Relaxed structures: F-43m ScNiSb(110) on I-42d CuGaS2(110)

3 cells of ScNiSb(110) on 2 of CuGaS2(110), with [1-1-2] along [1-10]; the film is strained by +1.0% and −0.4% in the plane and −0.1% along its normal. The learned potential PET-MAD placed the film on the substrate, for up to three pairs of terminations. DFT then relaxed up to 6 Å on each side of the interface, with the rest of the substrate held and the rest of the film rigid, and the same atoms of each slab alone.

The interface (24 Cu, 24 Ga, 33 Ni, 48 S, 33 Sb and 33 Sc atoms), relaxed in r2SCAN+rVV10:
195
Lattice="4.3727 6.0972 0 -8.5019 6.0972 0 0 0 60.48" pbc="T T F"
S -3.189 2.337 7.912
S -5.254 8.434 7.912
S -7.486 5.406 8.236
S -1.048 5.406 8.236
Cu -1.369 3.237 8.765
Ga -5.573 6.471 8.756
Ga 0.864 6.471 8.756
Cu -3.434 9.334 8.765
Cu -6.149 8.968 9.933
Cu 0.289 8.968 9.933
S 0.088 2.283 10.144
S -4.242 5.25 10.111
S 2.195 5.25 10.111
Ga -2.126 6.092 10.109
Ga 4.312 6.092 10.109
S -1.976 8.38 10.144
S -3.174 2.287 11.977
Ga -1.013 3.061 11.988
S -7.455 5.346 11.995
S -1.018 5.346 11.995
Cu -5.294 6.093 11.973
Cu 1.143 6.093 11.973
S -5.239 8.384 11.977
Ga -3.078 9.158 11.988
Cu 0 0 13.864
S 0.029 2.285 13.865
Ga -4.251 3.049 13.864
Ga 2.186 3.049 13.864
S -4.22 5.337 13.862
S 2.218 5.337 13.862
Cu -2.065 6.097 13.864
S -2.035 8.382 13.865
S -3.187 2.288 15.741
Cu -1.032 3.049 15.739
S -1.003 5.334 15.738
Ga -5.283 6.097 15.739
Ga 1.154 6.097 15.739
S -5.252 8.385 15.741
Cu -3.097 9.146 15.739
S -3.067 11.431 15.738
Ga 0 0 17.615
S 0.031 2.288 17.613
Cu -4.251 3.049 17.615
Cu 2.186 3.049 17.615
S -4.221 5.334 17.617
S 2.216 5.334 17.617
Ga -2.065 6.097 17.615
S -2.033 8.385 17.613
Ga -1.032 3.049 19.491
S -7.438 5.337 19.493
S -1.001 5.337 19.493
Cu -5.283 6.097 19.491
Cu 1.154 6.097 19.491
S -5.254 8.382 19.489
S 1.183 8.382 19.489
Ga -3.097 9.146 19.491
Cu 0 0 21.367
S 0.029 2.285 21.368
Ga -4.251 3.049 21.367
Ga 2.186 3.049 21.367
S -4.22 5.337 21.365
S 2.218 5.337 21.365
Cu -2.065 6.097 21.367
S -2.035 8.382 21.368
S -3.187 2.288 23.244
Cu -1.032 3.049 23.243
S -1.003 5.334 23.241
Ga -5.283 6.097 23.243
Ga 1.154 6.097 23.243
S -5.252 8.385 23.244
Cu -3.097 9.146 23.243
S -3.067 11.431 23.241
S 0.072 2.276 25.026
Cu 0.024 9.197 25.026
S 2.284 5.302 25.055
Ga -2.078 6.136 25.118
Cu -6.288 9.121 25.147
S -4.222 5.364 25.166
Ga -8.419 6.093 25.169
S -2.084 8.414 25.169
Cu 1.084 6.23 26.744
Ga -1.077 3.072 26.818
S -3.253 2.424 26.959
S -7.242 5.318 27.035
S -1.012 5.38 26.999
S -5.292 8.316 27.011
Ga -3.183 9.151 27.064
Cu -5.049 6.022 27.317
S 2.471 5.414 28.429
S -0.047 2.409 28.643
Cu -8.341 6.255 28.816
Ga 2.208 3.106 28.947
Ga 1.139 7.38 29.018
S -2.481 8.2 29.08
Cu -1.791 5.918 29.192
S -4.063 5.312 29.289
Sc -4.401 7.565 30.778
Sc -2.969 3.669 30.886
Sc 2.685 5.512 30.951
Sb -0.187 4.699 31.139
Ni 1.971 2.986 31.222
Ni -5.216 5.086 31.208
Sb -7.287 6.588 31.161
Ni 0.526 7.192 31.173
Sb -1.391 8.781 31.313
Sc 0.456 2.552 33.22
Ni -1.666 4.102 33.22
Sb -3.782 5.63 33.227
Ni 4.066 6.121 33.241
Sb 1.978 7.664 33.208
Ni -3.032 8.147 33.163
Sb -5.148 9.662 33.218
Sc -0.918 6.606 33.275
Sc -2.335 10.727 33.29
Sc 2.648 5.612 35.35
Sc -4.472 7.651 35.349
Ni 1.906 3.077 35.379
Sc -3.094 3.58 35.353
Sb -0.218 4.598 35.379
Ni -5.219 5.121 35.381
Sb -7.357 6.653 35.386
Ni 0.531 7.144 35.378
Sb -1.599 8.671 35.366
Sc 0.464 2.57 37.504
Ni -1.66 4.095 37.504
Sb -3.788 5.623 37.502
Ni 4.089 6.127 37.504
Sc -0.913 6.634 37.504
Sb 1.962 7.655 37.502
Ni -3.037 8.159 37.504
Sb -5.164 9.688 37.502
Sc -2.289 10.699 37.504
Ni 1.903 3.078 39.646
Sc -3.099 3.586 39.646
Sb -0.225 4.606 39.644
Ni -5.223 5.111 39.646
Sc 2.65 5.618 39.646
Sb -7.35 6.639 39.644
Ni 0.526 7.143 39.646
Sc -4.475 7.651 39.646
Sb -1.601 8.671 39.644
Sc 0.464 2.57 41.788
Ni -1.66 4.095 41.788
Sb -3.788 5.623 41.786
Ni 4.089 6.127 41.788
Sc -0.913 6.634 41.788
Sb 1.962 7.655 41.786
Ni -3.037 8.159 41.788
Sb -5.164 9.688 41.786
Sc -2.289 10.699 41.788
Ni 1.903 3.078 43.93
Sc -3.099 3.586 43.93
Sb -0.225 4.606 43.928
Ni -5.223 5.111 43.93
Sc 2.65 5.618 43.93
Sb -7.35 6.639 43.928
Ni 0.526 7.143 43.93
Sc -4.475 7.651 43.93
Sb -1.601 8.671 43.928
Sc 0.464 2.57 46.072
Ni -1.66 4.095 46.072
Sb -3.788 5.623 46.071
Ni 4.089 6.127 46.072
Sc -0.913 6.634 46.072
Sb 1.962 7.655 46.071
Ni -3.037 8.159 46.072
Sb -5.164 9.688 46.071
Sc -2.289 10.699 46.072
Ni 1.902 3.075 48.192
Sc -3.097 3.585 48.194
Sb -0.224 4.606 48.194
Ni -5.224 5.108 48.192
Sc 2.652 5.618 48.194
Sb -7.35 6.639 48.194
Ni 0.525 7.14 48.192
Sc -4.474 7.65 48.194
Sb -1.601 8.671 48.194
Ni -1.667 4.09 50.309
Sb -3.779 5.628 50.322
Ni 4.082 6.123 50.309
Sb 1.971 7.66 50.322
Ni -3.044 8.155 50.309
Sb -5.155 9.692 50.322
Sc 0.461 2.563 50.356
Sc -0.916 6.628 50.356
Sc -2.292 10.693 50.356
Ni 1.817 3.046 52.298
Ni -5.308 5.078 52.298
Ni 0.441 7.111 52.298
Sc -3.131 3.578 52.399
Sc 2.618 5.611 52.399
Sc -4.507 7.643 52.399
Sb -0.242 4.606 52.599
Sb -7.368 6.638 52.599
Sb -1.619 8.67 52.599

The strained slab of F-43m ScNiSb(110) alone (33 Ni, 33 Sb and 33 Sc atoms), relaxed in r2SCAN+rVV10:
99
Lattice="4.3727 6.0972 0 -8.5019 6.0972 0 0 0 35.84" pbc="T T F"
Sb -0.219 4.615 7.111
Sb -7.345 6.647 7.111
Sb -1.596 8.68 7.112
Sc -3.099 3.587 7.306
Sc 2.65 5.619 7.306
Sc -4.475 7.651 7.306
Ni 1.898 3.08 7.416
Ni -5.227 5.112 7.416
Ni 0.522 7.144 7.416
Sc 0.524 2.585 9.344
Sc -0.852 6.65 9.344
Sc -2.229 10.715 9.344
Ni -1.647 4.098 9.377
Sb -3.712 5.648 9.371
Ni 4.102 6.13 9.377
Sb 2.038 7.681 9.371
Ni -3.024 8.162 9.377
Sb -5.088 9.713 9.371
Ni 1.967 3.102 11.508
Sc -3.044 3.603 11.503
Sb -0.167 4.625 11.497
Ni -5.158 5.135 11.508
Sc 2.705 5.635 11.503
Sb -7.293 6.658 11.497
Ni 0.591 7.167 11.508
Sc -4.42 7.667 11.503
Sb -1.544 8.69 11.497
Sc 0.529 2.591 13.637
Ni -1.595 4.116 13.637
Sb -3.723 5.644 13.635
Ni 4.154 6.148 13.637
Sc -0.848 6.656 13.637
Sb 2.026 7.676 13.635
Ni -2.972 8.181 13.637
Sb -5.099 9.709 13.635
Sc -2.224 10.721 13.637
Ni 1.967 3.1 15.779
Sc -3.034 3.607 15.779
Sb -0.16 4.628 15.777
Ni -5.158 5.132 15.779
Sc 2.715 5.64 15.779
Sb -7.285 6.66 15.777
Ni 0.591 7.165 15.779
Sc -4.41 7.672 15.779
Sb -1.536 8.693 15.777
Sc 0.529 2.591 17.921
Ni -1.595 4.116 17.921
Sb -3.723 5.644 17.919
Ni 4.154 6.148 17.921
Sc -0.848 6.656 17.921
Sb 2.026 7.676 17.919
Ni -2.972 8.181 17.921
Sb -5.099 9.709 17.919
Sc -2.224 10.721 17.921
Ni 1.967 3.1 20.063
Sc -3.034 3.607 20.064
Sb -0.16 4.628 20.062
Ni -5.158 5.132 20.063
Sc 2.715 5.64 20.064
Sb -7.285 6.66 20.062
Ni 0.591 7.165 20.063
Sc -4.41 7.672 20.064
Sb -1.536 8.693 20.062
Sc 0.529 2.591 22.206
Ni -1.595 4.116 22.206
Sb -3.723 5.644 22.204
Ni 4.154 6.148 22.206
Sc -0.848 6.656 22.206
Sb 2.026 7.676 22.204
Ni -2.972 8.181 22.206
Sb -5.099 9.709 22.204
Sc -2.224 10.721 22.206
Ni 1.967 3.097 24.326
Sc -3.032 3.607 24.327
Sb -0.159 4.628 24.327
Ni -5.159 5.129 24.326
Sc 2.717 5.639 24.327
Sb -7.285 6.66 24.327
Ni 0.59 7.161 24.326
Sc -4.409 7.672 24.327
Sb -1.536 8.693 24.327
Ni -1.602 4.112 26.443
Ni 4.147 6.144 26.443
Ni -2.979 8.177 26.443
Sc 0.526 2.585 26.49
Sb -3.714 5.649 26.456
Sc -0.851 6.65 26.49
Sb 2.035 7.681 26.456
Sb -5.09 9.714 26.456
Sc -2.227 10.714 26.49
Ni 1.882 3.067 28.431
Ni -5.243 5.1 28.431
Ni 0.506 7.132 28.431
Sc -3.066 3.6 28.533
Sc 2.683 5.632 28.533
Sc -4.442 7.665 28.533
Sb -0.177 4.627 28.733
Sb -7.303 6.659 28.733
Sb -1.554 8.692 28.733
